Relaxed crystal structures

ZrTiW4 (F-43m), relaxed in r2SCAN:
{"group": "F-43m", "cell": {"a": 7.54}, "sites": [["Zr", "4a", 0, 0, 0], ["Ti", "4c", 0.25, 0.25, 0.25], ["W", "16e", 0.6249, 0.6249, 0.6249]]}

WSi (P4/nmm), relaxed in r2SCAN:
{"group": "P4/nmm", "origin": 2, "cell": {"a": 3.168, "c": 5.576}, "sites": [["W", "2c", 0.25, 0.25, 0.1503], ["Si", "2c", 0.25, 0.25, 0.6248]]}

W8Cr (I4/mmm), relaxed in r2SCAN:
{"group": "I4/mmm", "cell": {"a": 9.414, "c": 3.143}, "sites": [["W", "8h", 0.3361, 0.3361, 0], ["W", "8i", 0.3315, 0, 0], ["Cr", "2a", 0, 0, 0]]}

W8Cr (R-3), relaxed in r2SCAN:
{"group": "R-3", "cell": {"a": 7.691, "c": 8.153}, "sites": [["Cr", "3a", 0, 0, 0], ["W", "6c", 0, 0, 0.3307], ["W", "18f", 0.3312, 0.0004, 0.1104]]}
